Relaxed structures: amorphous SiO2/HfO2 with an oxide layer of 75% Rb and 25% Sn

Each slab has the added oxide between SiO2 below and HfO2 above. Learned potentials melted, quenched and relaxed it. DFT then relaxed only its middle, for up to 12 steps.

A slab (Hf24O103Rb6Si24Sn2), relaxed in r2SCAN:
159
Lattice="10.5 0 0 0 10.5 0 0 0 29" pbc="T T F"
O 7.074 5.351 5.04
O 8.519 3.264 5.111
O 4.987 6.878 5.2
O 9.658 9.838 5.232
O 0.181 1.954 5.38
O 0.359 4.674 5.392
O 10.15 7.222 5.403
O 5.812 2.971 5.479
O 3.707 4.437 5.515
O 2.232 6.563 5.47
O 7.643 7.976 5.481
Si 7.146 3.866 5.709
Si 6.57 6.749 5.691
Si 9.993 3.36 5.803
Si 3.713 6.039 5.863
Si 9.18 8.419 5.908
Si 0.029 0.477 6.031
Si 0.732 6.16 5.972
O 3.584 1.677 6.123
Si 4.358 3.107 6.212
O 1.559 10.446 6.24
Si 2.772 0.63 7.082
O 7.267 3.893 7.333
O 6.54 6.491 7.279
O 9.819 3.483 7.414
O 9.779 0.637 7.476
O 3.912 6.239 7.467
O 9.44 8.628 7.527
O 0.684 6.24 7.602
O 3.672 9.899 7.684
O 4.418 3.445 7.783
O 2.139 1.494 8.31
Si 8.556 4.02 8.288
Si 5.299 6.483 8.291
O 8.817 5.601 8.611
Si 9.726 9.904 8.552
O 5.298 7.998 8.846
Si 10.303 6.218 8.949
Si 4.164 9.139 9.034
Si 4.503 3.85 9.331
O 5.329 5.306 9.414
O 8.43 10.03 9.542
O 0.583 10.224 9.478
O 8.306 3.138 9.616
Si 1.401 1.182 9.718
O 10.237 7.648 9.773
O 2.996 8.348 9.867
O 4.846 10.28 9.939
O 0.452 5.196 10.038
O 0.205 2.209 10.093
O 3.086 3.682 10.07
O 5.235 2.769 10.321
Si 9.296 2.554 10.753
O 2.521 1.333 10.879
Si 8.23 10.205 11.146
Si 3.791 2.455 11.221
Si 10.368 7.938 11.392
O 8.675 1.254 11.528
Si 2.977 7.971 11.465
Si 5.062 10.267 11.544
Si 0.078 5.055 11.607
O 6.718 9.964 11.732
O 9.496 3.816 11.803
O 3.289 6.404 11.835
O 9.278 9.1 11.821
O 1.392 8.265 11.878
O 9.924 6.496 12.063
O 4.15 8.971 12.102
O 4.632 1.19 12.156
Rb 6.569 5.061 12.271
O 3.715 3.602 12.459
O 1.33 4.703 12.521
Si 2.932 5.032 12.8
Rb 0.036 2.653 14.301
O 3.184 5.354 14.305
O 7.698 6.192 14.613
O 1.878 0.989 14.79
Rb 8.04 8.849 14.928
Rb 4.303 2.317 15.142
Rb 1.11 6.536 15.767
Rb 4.915 6.696 15.757
Sn 8.059 4.967 16.039
Sn 1.5 10.143 16.046
O 6.504 3.801 16.281
O 9.869 4.277 16.347
O 10.246 9.265 16.288
O 2.977 8.886 16.365
O 1.436 0.018 18.05
O 7.917 5.374 18.011
O 4.607 2.625 18.113
O 1.335 2.688 18.11
O 8.19 7.972 18.067
O 4.647 5.136 18.186
O 1.375 5.203 18.219
O 4.921 7.874 18.177
O 4.863 10.363 18.208
O 8.178 10.464 18.213
O 8.302 2.833 18.256
O 1.235 7.998 18.273
Hf 6.379 3.774 18.391
Hf 10.14 3.813 18.41
Hf 3.144 9.006 18.44
Hf 9.928 9.082 18.407
Hf 2.999 3.846 18.66
Hf 6.536 9.127 18.681
Hf 1.29 1.233 19.694
Hf 4.725 1.225 19.694
Hf 8.285 1.335 19.686
Hf 4.806 6.462 19.717
Hf 8.221 6.504 19.683
Hf 1.24 6.559 19.712
O 6.454 2.324 19.853
O 10.091 2.355 19.913
O 3.07 7.563 19.898
O 9.923 7.612 19.894
O 9.933 5.086 20.03
O 2.991 2.377 20.055
O 6.497 5.058 20.113
O 6.553 7.64 20.069
O 3.01 10.317 20.115
O 10.085 10.332 20.06
O 3.026 5.087 20.225
O 6.509 10.361 20.23
O 1.258 0.979 21.826
O 4.764 0.975 21.826
O 8.261 0.978 21.829
O 1.258 6.229 21.828
O 4.763 6.226 21.823
O 8.264 6.227 21.823
O 1.262 3.7 22.023
O 4.762 3.698 22.016
O 8.262 3.699 22.025
O 4.763 8.947 22.019
O 8.261 8.95 22.02
O 1.261 8.951 22.025
Hf 3.012 4.814 22.307
Hf 6.512 4.813 22.306
Hf 10.012 4.815 22.311
Hf 3.012 10.063 22.308
Hf 6.512 10.065 22.31
Hf 10.01 10.065 22.312
Hf 1.262 2.227 23.412
Hf 4.761 2.228 23.409
Hf 8.261 2.227 23.415
Hf 1.26 7.478 23.413
Hf 4.762 7.476 23.409
Hf 8.261 7.476 23.409
O 3.011 0.931 23.781
O 6.512 0.932 23.785
O 10.011 0.933 23.787
O 3.013 3.373 23.834
O 6.508 3.375 23.836
O 10.012 3.375 23.839
O 3.013 6.18 23.782
O 6.513 6.182 23.779
O 10.009 6.182 23.786
O 3.012 8.622 23.835
O 6.51 8.624 23.836
O 10.009 8.625 23.837

A slab (Hf24O103Rb6Si24Sn2), relaxed in r2SCAN:
159
Lattice="10.5 0 0 0 10.5 0 0 0 29" pbc="T T F"
O 1.726 0.815 5.061
O 8.563 4.352 5.115
O 8.873 7.211 5.194
O 9.904 9.843 5.182
O 4.494 1.259 5.26
O 7.326 1.817 5.385
O 9.898 2.016 5.419
O 2.766 3.223 5.442
Si 0.227 0.651 5.723
O 5.592 3.574 5.666
O 6.58 5.995 5.723
Si 2.967 1.622 5.753
Si 8.563 2.838 5.8
Si 8.208 5.837 5.771
Si 5.797 2.002 5.928
O 1.761 5.754 5.947
Si 9.53 8.482 6.01
Si 2.728 4.519 6.396
Si 5.654 4.928 6.532
O 0.451 7.987 6.564
O 4.114 5.325 6.657
Si 1.43 6.865 7.098
O 8.553 8.902 7.223
O 0.432 0.506 7.339
O 2.876 1.287 7.347
O 8.64 5.703 7.341
O 8.455 3.114 7.414
O 5.712 1.647 7.499
O 2.737 7.598 7.728
O 2.188 3.916 7.811
O 6.353 4.644 7.978
Si 7.969 4.474 8.188
Si 1.719 0.686 8.322
O 0.811 6.047 8.35
O 6.681 10.021 8.641
Si 8.082 9.222 8.72
Si 5.982 0.937 8.902
O 2.234 9.795 8.904
Si 1.47 4.752 9.048
Si 2.863 8.357 9.14
O 7.883 7.784 9.497
O 4.438 8.323 9.566
O 9.138 10.055 9.627
O 1.503 1.548 9.659
O 0.293 3.882 9.67
O 4.614 0.738 9.762
O 6.908 1.921 9.767
O 8.138 4.649 9.752
O 2.485 5.213 10.242
Rb 4.837 3.969 10.426
O 2.03 7.74 10.38
O 9.07 2.307 10.832
Si 10.284 3.302 11.09
Si 7.8 7.677 11.116
Si 4.803 8.193 11.15
Si 1.479 1.218 11.264
Si 7.437 1.879 11.337
Si 9.339 10.11 11.267
Si 4.506 0.616 11.399
Si 8.14 4.675 11.371
Si 2.441 6.485 11.373
O 0.406 0.015 11.506
O 6.357 8.242 11.517
O 4.077 6.839 11.679
O 3.007 1.14 11.807
O 7.71 6.182 11.756
O 9.008 8.555 11.763
O 8.089 0.451 11.918
O 0.956 2.598 11.939
O 9.649 4.536 11.94
O 4.327 9.567 11.87
O 5.769 1.426 11.988
O 7.192 3.479 11.953
O 1.628 6.299 12.668
Rb 2.463 9.116 13.956
Rb 9.622 6.463 14.092
O 0.342 0.13 14.366
Rb 0.552 2.717 15.339
Rb 6.816 2.513 15.352
O 0.707 8.018 15.619
Rb 6.162 6.984 15.79
Sn 9.922 9.737 15.777
O 8.647 4.598 15.95
O 8.538 8.34 16.221
O 8.799 0.92 16.255
O 2.713 4.858 16.306
Hf 1.762 6.618 16.489
O 3.426 7.806 16.472
O 0.071 6.076 17.655
Hf 8.898 4.625 17.806
O 10.091 9.862 17.899
O 4.666 2.773 18.028
O 7.475 2.934 18.045
O 10.026 2.894 17.96
O 2.144 2.679 18.123
O 7.7 6.417 18.142
O 2.211 10.097 18.125
O 4.725 10.128 18.093
Hf 8.758 1.232 18.22
Hf 3.312 4.393 18.179
O 7.515 9.936 18.244
Hf 8.685 8.274 18.259
O 2.501 6.488 18.401
Hf 3.47 8.458 18.358
Sn 3.503 1.185 18.636
O 5.061 5.039 18.994
O 5.13 7.999 19.368
Hf 0.73 2.886 19.642
Hf 6.175 2.935 19.573
Hf 0.833 6.296 19.647
O 10.234 8.033 19.625
Hf 0.823 9.896 19.625
Hf 6.388 6.373 19.697
Hf 6.128 9.974 19.653
O 10.164 1.103 19.781
O 10.174 4.678 19.804
O 4.977 1.221 20.043
O 7.448 1.242 20.038
O 2.25 4.534 20.004
O 7.517 8.187 20.117
O 2.268 8.328 20.095
O 2.165 1.143 20.178
O 7.363 4.606 20.162
O 1.049 2.913 21.763
O 6.299 2.913 21.769
O 1.047 6.415 21.764
O 6.297 6.416 21.769
O 1.047 9.913 21.764
O 6.296 9.914 21.77
O 3.578 2.914 21.963
O 8.826 2.915 21.966
O 3.576 6.414 21.963
O 8.824 6.417 21.967
O 3.575 9.914 21.964
O 8.824 9.915 21.967
Hf 2.464 1.165 22.247
Hf 2.465 4.662 22.248
Hf 2.463 8.164 22.248
Hf 7.713 1.165 22.255
Hf 7.715 4.665 22.253
Hf 7.711 8.165 22.256
Hf 5.05 2.913 23.353
Hf 10.302 2.914 23.351
Hf 5.048 6.413 23.354
Hf 10.3 6.415 23.351
Hf 5.047 9.914 23.354
Hf 10.3 9.914 23.351
O 1.095 1.165 23.719
O 6.344 1.164 23.726
O 1.096 4.662 23.719
O 6.344 4.663 23.724
O 1.095 8.165 23.722
O 6.343 8.164 23.728
O 3.902 1.165 23.776
O 9.155 1.165 23.779
O 3.904 4.664 23.777
O 9.156 4.667 23.779
O 3.902 8.164 23.775
O 9.155 8.166 23.78

A slab (Hf24O103Rb6Si24Sn2), relaxed in r2SCAN:
159
Lattice="10.5 0 0 0 10.5 0 0 0 29" pbc="T T F"
O 9.453 1.031 5.164
O 2.692 1.472 5.177
O 0.976 9.902 5.156
O 3.424 9.337 5.35
O 3.265 4.152 5.399
O 4.354 6.725 5.423
O 9.105 8.671 5.363
O 8.498 3.562 5.546
Si 9.963 10.041 5.676
O 0.69 3.065 5.795
O 5.934 4.643 5.834
Si 2.359 10.477 5.771
Si 2.338 2.895 5.927
O 8.193 6.123 5.89
Si 9.647 2.476 5.959
Si 4.397 5.188 6.037
Si 4.208 8.184 6.17
Si 7.524 4.675 6.274
O 5.645 8.907 6.448
Si 8.807 7.499 6.496
O 9.979 10.101 7.298
O 2.252 0.192 7.404
O 10.143 7.243 7.359
O 9.347 2.107 7.523
O 2.799 2.696 7.484
O 3.351 7.867 7.523
O 7.481 0.161 7.65
O 3.961 5.355 7.606
O 7.769 8.031 7.603
Si 6.704 9.219 7.633
O 7.533 4.379 7.861
Si 9.003 0.622 8.08
Si 2.952 1.328 8.348
Si 3.072 6.487 8.358
O 1.5 6.109 8.491
O 4.458 0.77 8.612
Si 0.209 7.037 8.831
O 5.902 9.065 9.024
Si 7.361 3.459 9.207
O 7.658 1.9 9.301
O 9.722 0.531 9.544
O 9.657 6.131 9.628
O 2.192 1.681 9.731
O 0.407 3.822 9.77
O 0.359 8.33 9.83
Si 4.951 10.182 9.801
O 3.597 6.241 9.889
Rb 6.452 6.466 10.146
O 6.041 3.312 10.172
O 8.312 4.2 10.305
Si 9.782 4.763 10.447
Si 1.476 2.883 10.538
O 3.866 9.497 10.684
O 5.998 0.501 10.75
Si 6.746 1.92 10.976
Si 9.674 1.024 11.064
O 2.637 3.853 11.142
Si 3.394 5.375 11.295
Si 0.001 8.673 11.391
O 0.472 1.987 11.534
O 8.316 1.664 11.657
O 9.874 10.098 11.824
O 10.062 5.018 12.027
O 9.427 7.584 11.999
O 4.7 5.428 12.148
O 2.216 6.179 12.104
O 1.35 8.637 12.287
O 6.058 2.277 12.482
Rb 3.387 0.788 12.565
Si 9.705 6.289 12.982
Si 1.815 7.335 13.122
Rb 5.56 7.937 13.227
O 8.471 6.043 13.939
O 0.501 6.713 13.885
Si 6.329 2.312 14.057
O 2.932 7.788 14.187
Rb 9.686 1.794 14.319
O 7.322 3.476 14.537
O 6.801 0.831 14.715
Rb 3.694 4.939 14.762
O 4.896 2.451 14.886
Rb 8.612 8.739 15.23
O 4.295 9.87 15.325
Hf 7.966 5.039 15.647
O 6.217 6.247 15.677
O 0.798 10.023 15.664
Sn 2.551 8.992 15.776
Sn 5.293 0.879 16.123
O 9.447 3.66 16.325
O 9.203 6.291 16.702
O 1.637 7.53 16.724
O 6.617 1.732 17.525
O 4.113 1.818 17.47
Hf 5.782 6.702 17.547
O 7.049 8.264 17.527
O 1.445 1.725 17.565
O 6.919 4.758 17.623
O 2.577 9.89 17.6
Hf 0.519 10.365 17.65
Hf 0.046 3.118 17.84
O 1.129 4.883 17.768
Hf 0.233 6.772 17.819
O 4.233 5.082 17.892
O 9.453 1.128 17.955
O 4.237 7.79 18.047
Hf 5.306 3.35 18.166
O 9.855 8.759 18.168
Hf 2.876 1.406 19.142
Hf 7.873 1.545 19.097
Hf 8.092 8.361 19.148
Hf 2.605 4.863 19.186
Hf 3.074 8.788 19.24
O 9.148 3.346 19.262
Hf 8.072 5.028 19.3
O 9.323 6.555 19.412
O 3.923 3.187 19.569
O 6.685 6.665 19.588
O 1.759 6.769 19.561
O 7.312 10.206 19.607
O 1.37 10.298 19.64
O 1.423 3.215 19.674
O 6.648 3.237 19.698
O 4.093 10.379 19.677
O 2.63 1.489 21.317
O 7.881 1.488 21.319
O 2.63 4.982 21.315
O 7.879 4.984 21.32
O 2.628 8.487 21.313
O 7.878 8.486 21.318
O 0.102 1.491 21.514
O 5.352 1.483 21.507
O 0.1 4.986 21.511
O 5.352 4.98 21.512
O 0.101 8.487 21.513
O 5.351 8.482 21.509
Hf 1.22 3.239 21.802
Hf 6.47 3.233 21.8
Hf 1.215 6.736 21.797
Hf 6.466 6.732 21.801
Hf 1.216 10.238 21.799
Hf 6.467 10.234 21.8
Hf 3.884 1.482 22.901
Hf 9.133 1.488 22.904
Hf 3.881 4.98 22.901
Hf 9.132 4.985 22.904
Hf 3.879 8.482 22.898
Hf 9.129 8.485 22.903
O 2.589 3.237 23.277
O 5.031 3.229 23.326
O 7.838 3.236 23.277
O 10.281 3.239 23.33
O 2.585 6.737 23.268
O 5.026 6.73 23.325
O 7.834 6.739 23.276
O 10.277 6.735 23.326
O 2.586 10.233 23.272
O 5.028 10.232 23.322
O 7.836 10.236 23.275
O 10.278 10.238 23.325

A slab (Hf24O103Rb6Si24Sn2), relaxed in r2SCAN:
159
Lattice="10.5 0 0 0 10.5 0 0 0 29" pbc="T T F"
O 9.097 1.572 5.007
O 8.231 4.339 5.096
O 7.171 6.848 5.097
O 8.261 9.441 5.153
O 0.413 10.182 5.396
Si 9.341 0.075 5.658
O 3.192 10.084 5.748
Si 8.939 3.014 5.799
O 5.529 4.785 5.768
Si 7.1 5.345 5.778
Si 7.196 8.347 5.785
O 5.653 8.899 5.803
O 5.599 0.946 5.981
O 2.897 3.779 6.22
O 10.487 3.394 6.31
Si 4.717 10.113 6.368
Si 1.708 10.411 6.38
O 1.726 1.472 6.819
O 7.702 2.66 6.823
Si 4.393 4.19 6.826
Si 1.526 3.075 6.884
O 10.395 6.221 6.915
Si 6.295 1.896 7.12
O 9.164 0.213 7.276
O 7.541 5.536 7.337
O 7.702 8.119 7.314
O 5.116 2.912 7.522
O 1.435 9.415 7.636
O 4.487 10.1 7.977
O 4.138 5.215 8.059
O 6.744 0.899 8.311
Si 10.167 6.761 8.305
Si 7.386 6.855 8.281
O 1.603 3.578 8.417
Si 8.28 0.438 8.596
O 5.848 6.997 8.78
O 8.773 6.742 9.164
O 0.777 7.457 9.219
Si 1.436 8.953 9.187
Si 4.99 5.731 9.371
O 8.983 1.594 9.504
O 8.038 9.652 9.591
Si 4.199 9.951 9.559
O 2.957 8.9 9.715
Si 2.043 3.662 9.926
O 6.164 4.82 10.088
O 3.622 0.837 10.198
O 0.459 9.801 10.175
O 3.663 3.652 10.282
O 3.923 6.373 10.424
O 5.476 9.499 10.417
O 1.554 5.065 10.592
O 1.494 2.354 10.69
Si 7.029 9.749 10.924
Si 8.524 1.69 11.065
O 7.153 0.857 11.336
Si 2.627 1.375 11.358
O 8.156 3.251 11.376
Si 2.683 5.958 11.391
Si 6.873 4.317 11.539
Rb 9.29 6.849 11.767
Si 0.361 10.238 11.759
O 9.71 0.9 11.926
Si 4.097 3.598 11.882
O 1.848 0.233 12.115
O 1.947 7.183 12.074
O 7.413 8.82 12.119
O 5.648 3.407 12.164
O 3.422 2.26 12.46
O 3.414 4.958 12.507
O 7.227 5.467 12.528
O 0.23 9.005 12.807
Rb 5.344 7.577 13.333
Si 1.224 7.797 13.469
O 0.253 6.772 14.164
Rb 5.529 1.317 14.332
O 2.548 8.184 14.314
O 2.829 0.705 14.604
Rb 9.064 4.617 14.758
Rb 8.794 9.261 14.946
Rb 2.499 5.307 15.387
Sn 2.893 9.54 15.748
O 4.921 9.569 15.762
O 0.683 3.066 15.928
Sn 2.252 1.867 16.061
O 0.944 10.032 16.128
O 3.985 2.935 16.153
O 3.356 0.516 17.358
O 9.156 1.214 17.537
O 6.416 4.89 17.64
O 9.196 4.917 17.595
O 3.819 8.152 17.6
O 9.218 8.334 17.626
O 6.153 1.341 17.659
Hf 5.124 3.245 17.816
O 1.186 4.946 17.799
O 3.928 5.027 17.756
O 1.199 8.148 17.849
O 6.42 8.238 17.767
Hf 5.171 9.943 17.842
O 1.194 1.484 17.926
Hf 10.463 3.189 17.971
Hf 10.458 10.07 17.956
Hf 5.135 6.598 18.221
Hf 10.372 6.601 18.186
Hf 7.772 1.294 19.119
O 3.663 2.906 19.15
Hf 7.787 4.788 19.205
Hf 7.847 8.386 19.246
Hf 2.635 1.139 19.31
O 8.911 3.051 19.332
Hf 2.548 4.82 19.282
Hf 2.575 8.274 19.29
O 3.833 9.974 19.508
O 8.966 10.085 19.489
O 6.405 3.131 19.623
O 8.932 6.586 19.55
O 1.218 10.055 19.646
O 6.471 10.074 19.597
O 1.155 3.208 19.712
O 6.438 6.522 19.737
O 3.731 6.601 19.672
O 1.184 6.533 19.771
O 2.334 1.317 21.37
O 7.586 1.325 21.377
O 2.336 4.821 21.371
O 7.586 4.815 21.377
O 2.335 8.319 21.375
O 7.585 8.319 21.376
O 5.058 1.32 21.566
O 10.307 1.319 21.566
O 5.058 4.818 21.569
O 10.308 4.82 21.568
O 5.059 8.318 21.57
O 10.307 8.32 21.569
Hf 0.922 3.07 21.852
Hf 6.175 3.069 21.862
Hf 0.923 6.57 21.858
Hf 6.172 6.568 21.859
Hf 0.923 10.069 21.856
Hf 6.173 10.07 21.857
Hf 3.586 1.317 22.955
Hf 8.838 1.319 22.96
Hf 3.586 4.817 22.958
Hf 8.838 4.818 22.961
Hf 3.587 8.318 22.959
Hf 8.837 8.319 22.96
O 2.292 3.07 23.325
O 7.543 3.072 23.339
O 2.292 6.569 23.332
O 7.543 6.57 23.332
O 2.292 10.073 23.33
O 7.543 10.073 23.33
O 4.733 3.067 23.384
O 9.986 3.068 23.381
O 4.734 6.567 23.384
O 9.984 6.569 23.383
O 4.733 10.068 23.381
O 9.984 10.069 23.384

A slab (Hf24O103Rb6Si24Sn2), relaxed in r2SCAN:
159
Lattice="10.5 0 0 0 10.5 0 0 0 30" pbc="T T F"
O 8.244 7.063 5.441
O 8.393 4.509 5.452
O 7.973 9.884 5.526
O 0.347 5.81 5.663
O 7.394 2.097 5.794
O 5.726 4.216 5.926
O 3.001 4.612 5.955
Si 9.213 5.822 5.978
O 9.852 1.128 6.13
Si 7.237 3.66 6.23
Si 8.248 0.815 6.302
Si 8.273 8.459 6.283
O 0.649 3.451 6.373
Si 1.443 4.853 6.466
O 4.195 2.248 6.563
Si 4.308 3.884 6.65
O 9.821 8.393 6.72
Si 0.405 1.994 7.01
O 1.873 1.411 7.261
O 1.326 9.439 7.53
O 9.158 5.789 7.605
Si 3.43 1.327 7.65
O 7.431 8.527 7.698
O 7.485 3.846 7.843
O 3.8 10.243 7.755
O 7.784 0.582 7.856
O 1.698 5.361 7.997
Si 0.031 8.687 8.122
O 4.382 4.26 8.254
O 3.086 7.684 8.317
O 10.147 2.132 8.405
Si 2.68 9.255 8.377
Si 8.338 4.94 8.701
Si 7.905 9.722 8.737
Si 1.965 6.646 8.936
O 0.535 7.417 8.993
O 3.798 1.893 9.122
O 9.495 9.501 9.066
Si 4.433 3.286 9.611
O 9.487 4.279 9.62
Si 9.735 2.681 9.849
O 7.335 5.706 9.81
O 2.364 9.664 9.892
O 6.928 9.971 9.971
O 8.279 1.994 10.11
O 5.869 3.085 10.424
O 2.3 6.183 10.405
O 3.307 3.729 10.697
O 6.066 7.775 10.794
O 4.833 5.63 10.941
Si 6.327 6.217 11.017
O 0.244 2.416 11.053
Si 7.25 2.591 11.18
Si 6.06 9.328 11.181
Si 3.293 5.245 11.252
Si 2.864 9.816 11.448
O 4.568 9.943 11.377
Rb 10.325 7.964 11.741
O 2.238 0.743 11.943
O 8.161 3.733 11.948
O 6.884 1.505 12.309
O 2.408 8.608 12.328
O 6.934 9.461 12.535
O 9.272 0.239 12.611
O 6.767 6.003 12.585
Sn 0.458 1.34 12.716
O 2.796 5.361 12.747
O 10.103 5.499 13.044
Si 7.712 0.298 13.137
Si 9.1 4.206 13.199
Rb 4.335 1.824 13.265
O 10.273 3.148 13.714
Sn 1.328 4.962 14.025
Rb 4.127 7.626 13.979
Si 6.605 5.402 14.129
O 5.233 4.486 14.221
O 7.953 4.476 14.341
O 1.052 0.809 14.488
O 7.481 0.378 14.679
O 2.645 3.632 14.798
O 1.662 6.463 15.185
O 6.536 6.537 15.257
Si 4.104 4.136 15.434
Rb 9.546 8.883 15.467
Rb 7.881 2.422 16.348
O 4.634 2.863 16.256
Hf 1.273 1.372 16.4
O 4.01 5.395 16.416
Rb 5.162 10.136 16.479
O 8.936 6.476 16.78
Hf 2.542 6.737 17.067
Hf 7.09 6.53 17.293
O 2.283 0.078 17.377
O 10.199 0.685 17.367
O 0.93 7.905 17.37
O 0.974 2.945 17.486
O 3.842 7.999 17.803
O 6.526 4.667 17.977
O 6.768 8.329 18.068
O 5.638 1.484 18.287
Hf 4.966 3.359 18.3
O 1.64 5.56 18.334
Hf 10.168 6.469 18.439
Hf 0.831 9.645 18.593
O 9.566 4.402 18.789
O 9.634 8.454 18.895
Hf 10.275 2.36 18.974
O 8.227 2.382 19.25
O 3.36 3.765 19.27
O 8.088 6.363 19.269
Hf 7.792 4.388 19.784
Hf 7.851 8.447 19.801
Hf 4.026 8.576 19.804
O 2.115 8.987 19.863
O 0.128 0.531 20.017
Hf 6.604 1.202 19.982
O 5.955 3.26 20.179
Hf 2.019 4.822 20.251
O 0.585 6.511 20.331
O 4.61 6.834 20.331
O 7.996 10.346 20.311
O 0.777 3.256 20.504
O 5.265 10.107 20.5
O 6.94 7.619 21.397
O 9.281 8.505 21.569
O 8.671 4.462 21.652
O 3.573 4.978 21.889
Hf 9.998 0.008 21.963
O 3.591 1.598 22.049
O 6.204 1.596 21.998
O 8.911 1.7 22.026
O 6.101 5.043 22.008
O 3.64 8.447 22.013
O 0.819 5.07 22.232
Hf 0.149 7.067 22.214
Hf 5.081 3.324 22.384
Hf 5.187 6.858 22.415
Hf 10.248 3.268 22.491
O 0.891 1.411 22.556
Hf 4.987 0.037 22.727
O 0.912 9.015 22.762
Hf 7.762 8.279 23.086
O 5.786 8.806 23.216
Hf 7.673 4.971 23.41
O 9.066 6.703 23.422
Hf 2.367 5.073 23.534
O 8.501 10.179 23.525
Hf 7.541 1.658 23.563
Hf 2.466 1.794 23.695
Hf 2.607 8.42 23.671
O 3.714 3.394 23.925
O 6.434 3.41 23.893
O 6.635 6.645 23.912
O 3.792 6.686 23.933
O 8.91 3.327 24.044
O 1.337 6.829 23.976
O 1.236 3.403 24.097
O 3.168 10.375 24.12
O 5.925 0.715 24.302

A slab (Hf24O103Rb6Si24Sn2), relaxed in r2SCAN:
159
Lattice="10.5 0 0 0 10.5 0 0 0 29" pbc="T T F"
O 4.413 2.258 5.067
O 3.94 5.146 5.117
O 2.058 3.404 5.255
O 4.41 7.723 5.371
O 2.868 0.084 5.527
O 1.858 6.798 5.526
O 5.436 10.142 5.458
Si 3.628 3.621 5.601
O 9.622 7.086 5.575
O 7.02 7.79 5.732
Si 4.308 0.776 5.815
O 0.536 1.276 5.764
Si 3.434 6.524 5.853
O 0.703 9.109 5.945
Si 5.616 8.594 6.022
O 10.113 3.799 6.096
Si 0.883 2.815 6.185
O 7.891 5.193 6.205
Si 0.564 7.515 6.203
Si 8.194 6.815 6.326
Si 1.424 10.497 6.264
O 8.135 2.381 6.917
Si 8.693 3.921 6.87
O 3.928 3.719 7.19
O 4.317 1.161 7.407
O 3.536 6.479 7.463
O 5.439 8.671 7.639
O 1.507 2.741 7.701
O 0.491 7.145 7.799
O 1.609 0.13 7.886
O 6.822 0.281 7.935
O 8.406 7.182 7.907
Si 4.563 2.6 8.144
Si 7.302 1.797 8.201
O 6.127 2.892 8.242
O 8.848 4.271 8.43
Si 1.221 1.483 8.688
Si 9.74 7.282 8.845
Si 6.03 9.64 8.789
O 10.126 1.441 8.889
Si 3.416 6.184 9.097
O 9.823 8.759 9.492
O 2.666 4.767 9.566
O 7.812 1.78 9.74
O 4.15 2.623 9.67
O 4.972 6.096 9.672
O 7.118 8.84 9.699
O 2.577 7.379 9.818
O 4.993 10.259 9.889
Si 8.764 4.671 9.959
O 9.61 6.098 10.014
O 1.758 2.105 10.101
Si 9.331 1.82 10.243
Si 2.866 3.316 10.322
O 7.239 4.805 10.453
O 9.497 3.397 10.762
Si 5.971 5.746 10.912
Si 10.01 9.46 10.955
O 9.672 0.565 11.216
Si 2.266 8.054 11.317
Si 7.251 8.525 11.274
O 1.064 9.243 11.265
O 6.775 7.013 11.545
Si 4.766 10.018 11.52
O 3.661 8.848 11.634
O 8.79 8.734 11.824
O 3.082 3.492 11.887
O 5.114 5.146 12.121
O 6.232 9.471 12.093
O 1.828 7.072 12.441
O 4.389 0.745 12.458
Rb 0.41 4.961 12.685
Si 4.148 4.137 12.984
O 5.211 3.129 13.695
O 3.139 4.913 13.964
Sn 4.673 1.287 14.393
O 0.506 2.626 14.719
O 2.936 2.102 14.753
Rb 8.03 9.056 14.826
Rb 4.282 7.933 14.95
Rb 1.018 7.947 15.149
Rb 8.341 2.459 15.176
Hf 1.978 3.975 15.34
O 6.107 0.432 15.353
Sn 1.313 0.983 15.473
O 0.445 5.237 15.72
O 2.778 10.132 15.725
O 10.092 0.05 15.821
O 3.296 4.243 16.698
Rb 6.377 5.081 16.672
O 8.524 6.789 17.316
O 1.62 1.68 17.363
O 4.788 9.243 17.526
O 8.091 9.35 17.475
O 4.707 1.33 17.643
O 8.056 1.354 17.649
Hf 10.057 5.551 17.623
O 4.427 6.525 17.702
O 1.344 6.84 17.69
O 8.873 3.967 17.863
O 1.135 9.657 17.87
Hf 3.097 10.412 17.852
Hf 6.394 10.492 17.917
Hf 9.736 10.492 17.908
Hf 2.808 5.4 18.207
O 0.967 4.312 18.472
O 6.32 3.671 18.864
Hf 8.05 2.707 19.119
Hf 8.144 7.787 19.085
Hf 1.412 2.546 19.189
Hf 4.767 2.555 19.242
Hf 4.795 7.821 19.181
Hf 1.168 8.109 19.258
O 3.043 9.032 19.34
O 3.193 3.769 19.395
O 6.479 9.1 19.369
O 9.787 9.097 19.398
O 10.041 1.523 19.453
O 2.963 1.202 19.624
O 9.951 6.526 19.576
O 6.447 1.22 19.661
O 6.514 6.605 19.653
O 2.947 6.617 19.805
O 1.23 2.46 21.314
O 4.731 2.458 21.312
O 8.232 2.458 21.312
O 1.23 7.711 21.322
O 4.729 7.709 21.316
O 8.235 7.707 21.319
O 1.232 5.185 21.514
O 4.731 5.184 21.512
O 8.234 5.182 21.512
O 1.233 10.433 21.511
O 4.733 10.432 21.509
O 8.236 10.431 21.511
Hf 2.983 1.047 21.797
Hf 6.485 1.045 21.796
Hf 9.984 1.047 21.798
Hf 2.982 6.299 21.805
Hf 6.483 6.296 21.803
Hf 9.983 6.298 21.806
Hf 1.231 3.711 22.9
Hf 4.732 3.708 22.898
Hf 8.233 3.708 22.898
Hf 1.232 8.963 22.904
Hf 4.733 8.961 22.9
Hf 8.235 8.961 22.902
O 2.984 2.416 23.267
O 6.482 2.417 23.266
O 9.98 2.415 23.271
O 2.981 4.857 23.328
O 6.482 4.857 23.326
O 9.982 4.856 23.328
O 2.988 7.667 23.276
O 6.48 7.668 23.271
O 9.98 7.665 23.28
O 2.982 10.109 23.324
O 6.484 10.109 23.323
O 9.985 10.107 23.327
